Relaxed structures: Pbcn W2C(111) on I4/mmm Ca2ZnN2(001)

1 cell of W2C(111) on 4 of Ca2ZnN2(001), with [10-1] along [010]; the film is strained by +4.3% and −0.7% in the plane and −1.2% along its normal. The learned potential PET-MAD placed the film on the substrate, for up to three pairs of terminations. DFT then relaxed up to 6 Å on each side of the interface, with the rest of the substrate held and the rest of the film rigid, and the same atoms of each slab alone.

The interface (16 C, 32 Ca, 32 N, 32 W and 16 Zn atoms), relaxed in r2SCAN+rVV10:
128
Lattice="-7.1265 0 0 -3.5633 -7.1265 0 0 0 50.4" pbc="T T F"
Ca -7.125 -7.125 7.255
Ca -3.562 -7.125 7.255
Ca -7.125 -3.562 7.255
Ca -3.562 -3.562 7.255
N -8.91 -5.342 7.497
N -5.347 -5.342 7.497
N -5.347 -1.779 7.497
N -1.784 -1.779 7.497
Zn -8.907 -5.343 9.324
Zn -5.344 -5.343 9.324
Zn -5.344 -1.78 9.324
Zn -1.78 -1.78 9.324
N -8.906 -5.347 11.143
N -5.343 -5.347 11.143
N -5.343 -1.784 11.143
N -1.779 -1.784 11.143
Ca -7.126 -3.564 11.346
Ca -3.563 -3.564 11.346
Ca -7.126 -0.001 11.346
Ca -3.563 -0.001 11.346
Ca -8.908 -5.345 13.513
Ca -5.345 -5.345 13.513
Ca -5.345 -1.782 13.513
Ca -1.782 -1.782 13.513
N -7.127 -3.563 13.726
N -3.563 -3.563 13.726
N -3.563 0 13.726
N 0 0 13.726
Zn -7.127 -3.563 15.552
Zn -3.563 -3.563 15.552
Zn -3.563 0 15.552
Zn 0 0 15.552
N -7.127 -3.563 17.378
N -3.563 -3.563 17.378
N -3.563 0 17.378
N 0 0 17.378
Ca -8.908 -5.345 17.591
Ca -5.345 -5.345 17.591
Ca -5.345 -1.782 17.591
Ca -1.782 -1.782 17.591
Ca -7.127 -3.563 19.778
Ca -3.563 -3.563 19.778
Ca -3.563 0 19.778
Ca 0 0 19.778
N -8.908 -5.345 19.99
N -5.345 -5.345 19.99
N -5.345 -1.782 19.99
N -1.782 -1.782 19.99
Zn -8.908 -5.345 21.817
Zn -5.345 -5.345 21.817
Zn -5.345 -1.782 21.817
Zn -1.782 -1.782 21.817
N -8.908 -5.345 23.643
N -5.345 -5.345 23.643
N -5.345 -1.782 23.643
N -1.782 -1.782 23.643
Ca -7.127 -3.563 23.856
Ca -3.563 -3.563 23.856
Ca -3.563 0 23.856
Ca 0 0 23.856
Ca -8.902 -5.355 26.036
Ca -5.344 -5.348 26.04
Ca -1.776 -1.772 26.046
N -3.563 -7.117 26.125
Ca -5.345 -1.772 26.056
N -3.561 -0.001 26.13
N -3.562 -3.571 26.33
N -7.119 -3.573 26.487
Zn -3.565 -7.05 27.926
Zn -7.1 -7.047 27.929
Zn -3.519 -3.655 28.141
Zn -7.165 -3.648 28.327
N -7.082 -7.092 29.714
N -3.551 -7.089 29.707
N -3.507 -3.605 30.009
Ca -5.354 -1.679 30.002
Ca -1.747 -1.532 29.99
Ca -8.847 -5.654 30.298
N -7.118 -3.542 30.27
Ca -5.361 -5.571 30.591
W -3.248 -3.493 31.884
W -7.398 -3.296 32.183
C -7.086 -1.18 32.586
C -8.9 -4.755 32.653
W -5.032 -1.274 32.909
W -2 -1.094 33.129
W -3.319 -6.228 33.337
C -5.436 -6.127 33.326
W -7.487 -5.98 33.696
C -3.574 -2.53 33.666
W -5.196 -4.074 33.88
W -2.15 -3.715 34.538
W -7.041 -1.89 34.761
W -4.032 -1.518 35.396
W -5.236 -6.636 35.505
C -7.366 -6.522 35.711
C -5.561 -3.041 35.71
W -9.493 -6.429 35.934
W -7.039 -4.481 36.285
C -9.166 -4.367 36.517
C -7.422 -0.773 36.494
W -4.165 -4.249 36.711
W -1.792 -2.27 36.983
W -5.968 -1.941 37.494
W -3.672 -0.033 37.739
W -4.277 -6.823 38.266
W -9.036 -4.86 38.516
C -4.036 -4.728 38.707
C -2.23 -1.204 38.709
W -6.16 -4.628 38.951
W -3.695 -2.668 39.321
C -7.661 -6.052 39.518
C -5.824 -2.572 39.514
W -7.938 -2.395 39.705
W -5.603 -0.477 39.893
W -2.688 -0.135 40.473
W -3.909 -5.353 40.674
W -7.974 -4.942 41.36
W -5.679 -3.044 41.549
C -9.578 -6.537 41.601
C -7.75 -2.953 41.885
W -2.75 -2.83 41.935
W -0.485 -0.89 42.085
W -4.563 -0.626 42.452
W -5.727 -5.829 42.644
C -4.322 -4.194 42.637
C -2.518 -0.813 42.66
W -2.886 -5.498 43.198

The strained slab of Pbcn W2C(111) alone (16 C and 32 W atoms), relaxed in r2SCAN+rVV10:
48
Lattice="-7.1265 0 0 -3.5633 -7.1265 0 0 0 25.6" pbc="T T F"
W -3.089 -3.545 7.205
C -8.806 -4.854 7.73
W -7.356 -3.202 7.75
C -7.064 -1.08 7.717
W -5.013 -1.271 7.952
W -1.989 -0.999 8.29
W -3.261 -6.219 8.533
C -5.385 -6.053 8.512
C -3.533 -2.482 8.769
W -7.447 -5.968 8.896
W -5.139 -4.024 9.037
W -2.098 -3.685 9.711
W -6.972 -1.811 9.93
W -4.046 -1.463 10.49
W -5.235 -6.656 10.682
C -7.345 -6.487 10.903
C -5.523 -3.005 10.875
W -9.479 -6.38 11.122
W -6.996 -4.433 11.481
C -9.127 -4.327 11.703
C -7.39 -0.73 11.699
W -4.135 -4.198 11.902
W -1.766 -2.234 12.162
W -5.949 -1.917 12.674
W -3.653 -0.008 12.919
W -4.258 -6.798 13.446
W -9.017 -4.836 13.696
C -4.018 -4.703 13.887
C -2.211 -1.179 13.889
W -6.141 -4.604 14.131
W -3.676 -2.643 14.501
C -7.642 -6.027 14.698
C -5.805 -2.547 14.694
W -7.919 -2.37 14.884
W -5.584 -0.452 15.072
W -2.669 -0.11 15.652
W -3.89 -5.328 15.854
W -7.955 -4.918 16.54
W -5.66 -3.02 16.729
C -9.56 -6.513 16.781
C -7.731 -2.928 17.064
W -2.731 -2.805 17.115
W -0.466 -0.865 17.265
W -4.544 -0.601 17.632
W -5.708 -5.804 17.824
C -4.303 -4.169 17.817
C -2.5 -0.788 17.84
W -2.868 -5.473 18.377

The interface (16 C, 32 Ca, 32 N, 32 W and 16 Zn atoms), relaxed in r2SCAN+rVV10:
128
Lattice="-7.1265 0 0 -3.5633 -7.1265 0 0 0 50.4" pbc="T T F"
Ca -7.125 -7.125 7.378
Ca -3.562 -7.125 7.378
Ca -7.125 -3.562 7.378
Ca -3.562 -3.562 7.378
N -8.91 -5.342 7.62
N -5.347 -5.342 7.62
N -5.347 -1.779 7.62
N -1.784 -1.779 7.62
Zn -8.907 -5.343 9.447
Zn -5.344 -5.343 9.447
Zn -5.344 -1.78 9.447
Zn -1.78 -1.78 9.447
N -8.906 -5.347 11.266
N -5.343 -5.347 11.266
N -5.343 -1.784 11.266
N -1.779 -1.784 11.266
Ca -7.126 -3.564 11.469
Ca -3.563 -3.564 11.469
Ca -7.126 -0.001 11.469
Ca -3.563 -0.001 11.469
Ca -8.908 -5.345 13.636
Ca -5.345 -5.345 13.636
Ca -5.345 -1.782 13.636
Ca -1.782 -1.782 13.636
N -7.127 -3.563 13.848
N -3.563 -3.563 13.848
N -3.563 0 13.848
N 0 0 13.848
Zn -7.127 -3.563 15.675
Zn -3.563 -3.563 15.675
Zn -3.563 0 15.675
Zn 0 0 15.675
N -7.127 -3.563 17.501
N -3.563 -3.563 17.501
N -3.563 0 17.501
N 0 0 17.501
Ca -8.908 -5.345 17.713
Ca -5.345 -5.345 17.713
Ca -5.345 -1.782 17.713
Ca -1.782 -1.782 17.713
Ca -7.127 -3.563 19.901
Ca -3.563 -3.563 19.901
Ca -3.563 0 19.901
Ca 0 0 19.901
N -8.908 -5.345 20.113
N -5.345 -5.345 20.113
N -5.345 -1.782 20.113
N -1.782 -1.782 20.113
Zn -8.908 -5.345 21.939
Zn -5.345 -5.345 21.939
Zn -5.345 -1.782 21.939
Zn -1.782 -1.782 21.939
N -8.908 -5.345 23.766
N -5.345 -5.345 23.766
N -5.345 -1.782 23.766
N -1.782 -1.782 23.766
Ca -7.127 -3.563 23.978
Ca -3.563 -3.563 23.978
Ca -3.563 0 23.978
Ca 0 0 23.978
Ca -8.877 -5.28 26.102
Ca -1.835 -1.795 26.142
Ca -5.33 -5.454 26.194
N -7.13 -3.637 26.267
N -3.569 -3.52 26.333
Ca -5.359 -1.814 26.253
N -3.545 -0.035 26.328
N -0.093 -0.16 26.901
Zn -7.582 -6.861 28.106
Zn -3.516 -3.998 28.126
Zn -6.934 -3.767 28.055
Zn -10.123 -6.397 28.524
Ca -1.048 -1.5 29.279
N -6.783 -3.389 29.825
Ca -5.648 -5.401 30.346
N -3.502 -6.909 30.471
Ca -8.792 -4.574 30.649
N -2.676 -2.417 30.679
Ca -5.235 -1.805 30.781
N -7.256 -6.974 31.382
W -2.534 -1.308 32.112
W -3.783 -6.942 32.315
W -7.95 -6.571 33.115
C -7.637 -4.423 33.2
C -5.92 -0.939 33.27
W -5.552 -4.492 33.429
W -2.583 -4.35 33.761
W -7.39 -2.379 33.929
C -2.392 -2.248 34.033
C -4.147 -5.801 34.129
W -4.499 -2.133 34.263
W -2.098 -0.154 34.664
W -9.92 -6.966 35.153
W -7.528 -5.04 35.387
W -4.574 -4.735 35.94
W -2.238 -2.759 36.135
C -4.351 -2.612 36.331
C -6.091 -6.211 36.388
W -6.468 -2.52 36.595
W -4.013 -0.565 36.918
C -7.957 -3.97 37.142
C -6.133 -0.444 37.145
W -1.117 -0.319 37.364
W -9.457 -5.465 37.565
W -6.523 -5.161 38.129
W -4.227 -3.253 38.374
W -8.386 -2.899 38.902
W -6.043 -0.952 39.142
C -2.785 -4.428 39.331
C -1.03 -0.844 39.389
W -3.151 -0.735 39.586
W -4.253 -5.907 39.932
C -6.384 -5.785 40.129
C -4.653 -2.15 40.132
W -8.49 -5.608 40.332
W -6.161 -3.663 40.531
W -3.24 -3.369 41.094
W -0.78 -1.45 41.419
W -5.021 -1.101 41.931
W -6.274 -6.203 42.156
C -8.372 -6.208 42.501
W -3.362 -6.027 42.516
C -6.549 -2.581 42.469
W -8.122 -4.102 42.642
W -5.097 -3.865 42.999
C -1.308 -0.279 43.12
W -2.706 -1.85 43.166
C -3.012 -3.965 43.285

The strained slab of Pbcn W2C(111) alone (16 C and 32 W atoms), relaxed in r2SCAN+rVV10:
48
Lattice="-7.1265 0 0 -3.5633 -7.1265 0 0 0 24" pbc="T T F"
W -2.458 -1.094 6.49
W -3.74 -6.996 6.789
W -7.933 -6.641 7.293
C -7.644 -4.504 7.352
C -5.829 -1.08 7.387
W -5.6 -4.649 7.576
W -2.543 -4.416 7.889
W -7.345 -2.488 8.085
C -2.396 -2.325 8.143
C -4.088 -5.853 8.369
W -4.508 -2.259 8.5
W -2.061 -0.247 8.827
W -9.805 -7.033 9.369
W -7.521 -5.169 9.565
W -4.558 -4.807 10.115
W -2.209 -2.841 10.271
C -4.336 -2.693 10.532
C -6.066 -6.283 10.59
W -6.48 -2.581 10.752
W -3.987 -0.647 11.153
C -7.955 -4.042 11.315
C -6.114 -0.524 11.346
W -1.111 -0.409 11.563
W -9.445 -5.539 11.779
W -6.519 -5.228 12.321
W -4.223 -3.32 12.566
W -8.382 -2.966 13.094
W -6.039 -1.019 13.334
C -2.782 -4.495 13.523
C -1.027 -0.911 13.581
W -3.147 -0.802 13.778
W -4.25 -5.974 14.124
C -6.38 -5.852 14.321
C -4.65 -2.217 14.325
W -8.486 -5.675 14.524
W -6.158 -3.73 14.723
W -3.236 -3.436 15.287
W -0.777 -1.516 15.611
W -5.018 -1.168 16.123
W -6.271 -6.27 16.348
C -8.368 -6.275 16.693
W -3.358 -6.093 16.708
C -6.545 -2.648 16.661
W -8.118 -4.169 16.834
W -5.093 -3.932 17.192
C -1.304 -0.346 17.312
W -2.703 -1.917 17.358
C -3.008 -4.032 17.477

The interface (16 C, 32 Ca, 32 N, 32 W and 16 Zn atoms), relaxed in r2SCAN+rVV10:
128
Lattice="-7.1265 0 0 -3.5633 -7.1265 0 0 0 50.4" pbc="T T F"
Ca -7.125 -7.125 7.263
Ca -3.562 -7.125 7.263
Ca -7.125 -3.562 7.263
Ca -3.562 -3.562 7.263
N -8.91 -5.342 7.505
N -5.347 -5.342 7.505
N -5.347 -1.779 7.505
N -1.784 -1.779 7.505
Zn -8.907 -5.343 9.332
Zn -5.344 -5.343 9.332
Zn -5.344 -1.78 9.332
Zn -1.78 -1.78 9.332
N -8.906 -5.347 11.151
N -5.343 -5.347 11.151
N -5.343 -1.784 11.151
N -1.779 -1.784 11.151
Ca -7.126 -3.564 11.354
Ca -3.563 -3.564 11.354
Ca -7.126 -0.001 11.354
Ca -3.563 -0.001 11.354
Ca -8.908 -5.345 13.521
Ca -5.345 -5.345 13.521
Ca -5.345 -1.782 13.521
Ca -1.782 -1.782 13.521
N -7.127 -3.563 13.733
N -3.563 -3.563 13.733
N -3.563 0 13.733
N 0 0 13.733
Zn -7.127 -3.563 15.56
Zn -3.563 -3.563 15.56
Zn -3.563 0 15.56
Zn 0 0 15.56
N -7.127 -3.563 17.386
N -3.563 -3.563 17.386
N -3.563 0 17.386
N 0 0 17.386
Ca -8.908 -5.345 17.599
Ca -5.345 -5.345 17.599
Ca -5.345 -1.782 17.599
Ca -1.782 -1.782 17.599
Ca -7.127 -3.563 19.786
Ca -3.563 -3.563 19.786
Ca -3.563 0 19.786
Ca 0 0 19.786
N -8.908 -5.345 19.998
N -5.345 -5.345 19.998
N -5.345 -1.782 19.998
N -1.782 -1.782 19.998
Zn -8.908 -5.345 21.824
Zn -5.345 -5.345 21.824
Zn -5.345 -1.782 21.824
Zn -1.782 -1.782 21.824
N -8.908 -5.345 23.651
N -5.345 -5.345 23.651
N -5.345 -1.782 23.651
N -1.782 -1.782 23.651
Ca -7.127 -3.563 23.863
Ca -3.563 -3.563 23.863
Ca -3.563 0 23.863
Ca 0 0 23.863
Ca -8.917 -5.39 26.043
Ca -1.839 -1.722 25.977
N -3.617 -7.067 26.131
Ca -5.315 -5.304 26.09
N -7.072 -3.504 26.133
Ca -5.306 -1.844 26.125
N -7.124 -7.104 26.403
N -3.56 -3.579 26.455
Zn -7.618 -3.403 27.828
Zn -7.04 -0.301 27.879
Zn -6.977 -7.119 28.215
Zn -3.156 -3.834 28.298
N -8.607 -3.897 29.309
N -6.513 -1.024 29.422
Ca -6.445 -4.68 29.91
N -6.788 -7.019 30.098
Ca -4.612 -1.921 30.221
N -4.183 -4.36 30.334
Ca -9.501 -6.074 30.411
Ca -1.259 -1.74 30.493
W -6.834 -6.741 32.089
W -4.388 -4.514 32.172
C -6.474 -4.527 32.341
C -4.746 -1.016 32.388
W -8.495 -4.355 32.902
C -3.009 -5.811 32.998
W -6.144 -2.445 33.102
C -1.137 -2.225 33.051
W -3.231 -2.183 33.418
W -0.971 -0.152 33.557
W -8.751 -6.976 34.115
W -6.37 -5.12 34.434
W -3.365 -4.802 34.929
W -8.159 -2.828 35.193
C -4.895 -6.289 35.352
C -3.139 -2.696 35.396
W -5.266 -2.589 35.619
W -2.835 -0.595 35.924
C -4.96 -0.495 36.115
C -6.753 -4.058 36.184
W -7.066 -0.374 36.36
W -8.256 -5.56 36.621
W -5.302 -5.231 37.142
W -3.015 -3.321 37.384
W -7.164 -3.005 37.924
W -4.836 -1.036 38.139
C -8.691 -4.498 38.371
C -6.951 -0.891 38.36
W -1.939 -0.768 38.591
W -3.046 -5.945 38.969
C -3.423 -2.246 39.104
C -5.176 -5.848 39.174
W -7.285 -5.681 39.409
W -4.956 -3.75 39.556
W -2.003 -3.398 40.122
W -6.804 -1.488 40.332
W -3.84 -1.129 40.841
W -4.962 -6.271 41.231
C -5.378 -2.665 41.296
C -7.098 -6.187 41.52
W -9.291 -6.023 41.63
W -6.939 -4.097 41.762
W -3.891 -3.865 42.105
C -8.958 -3.995 42.32
C -7.194 -0.348 42.274
W -1.556 -1.878 42.384
W -5.704 -1.53 42.91
W -3.468 -0.281 43.184

The strained slab of Pbcn W2C(111) alone (16 C and 32 W atoms), relaxed in r2SCAN+rVV10:
48
Lattice="-7.1265 0 0 -3.5633 -7.1265 0 0 0 24" pbc="T T F"
C -6.497 -4.418 6.517
W -6.853 -6.586 6.633
C -4.666 -1.032 6.615
W -4.403 -4.535 6.782
W -8.498 -4.265 7.151
C -2.959 -5.829 7.276
W -6.139 -2.369 7.338
C -1.143 -2.164 7.308
W -3.229 -2.166 7.685
W -0.966 -0.134 7.881
W -8.706 -6.929 8.373
W -6.283 -4.976 8.704
W -3.389 -4.768 9.219
W -8.174 -2.804 9.482
C -4.891 -6.253 9.667
C -3.145 -2.645 9.681
W -5.262 -2.526 9.905
W -2.824 -0.559 10.23
C -4.941 -0.449 10.399
C -6.747 -3.995 10.478
W -7.049 -0.337 10.655
W -8.239 -5.511 10.924
W -5.322 -5.204 11.444
W -3.011 -3.272 11.677
W -7.16 -2.955 12.216
W -4.833 -0.987 12.432
C -8.688 -4.448 12.663
C -6.947 -0.842 12.652
W -1.935 -0.718 12.883
W -3.042 -5.895 13.262
C -3.419 -2.196 13.396
C -5.172 -5.798 13.466
W -7.282 -5.631 13.702
W -4.953 -3.7 13.848
W -1.999 -3.348 14.415
W -6.8 -1.438 14.624
W -3.837 -1.079 15.133
W -4.958 -6.221 15.523
C -5.375 -2.615 15.588
C -7.094 -6.137 15.812
W -9.287 -5.973 15.922
W -6.936 -4.047 16.055
W -3.887 -3.816 16.397
C -8.954 -3.945 16.613
C -7.191 -0.298 16.567
W -1.553 -1.828 16.676
W -5.7 -1.48 17.202
W -3.465 -0.231 17.477
